Relaxed crystal structures

CsAg5Se3 (P42/mnm), relaxed in HSE06:
{"group": "P4_2/mnm", "cell": {"a": 14.314, "c": 4.467}, "sites": [["Cs", "4f", 0.1149, 0.1149, 0], ["Ag", "4g", 0.1742, 0.8258, 0], ["Ag", "8i", 0.0182, 0.3898, 0], ["Ag", "8i", 0.2186, 0.4283, 0], ["Se", "4f", 0.3979, 0.3979, 0], ["Se", "8i", 0.1667, 0.6166, 0]]}

CsAg5Te3 (P42/mnm), relaxed in HSE06:
{"group": "P4_2/mnm", "cell": {"a": 14.887, "c": 4.644}, "sites": [["Cs", "4f", 0.1128, 0.1128, 0], ["Ag", "4g", 0.178, 0.822, 0], ["Ag", "8i", 0.0186, 0.3928, 0], ["Ag", "8i", 0.2136, 0.4209, 0], ["Te", "4f", 0.3981, 0.3981, 0], ["Te", "8i", 0.1692, 0.6165, 0]]}
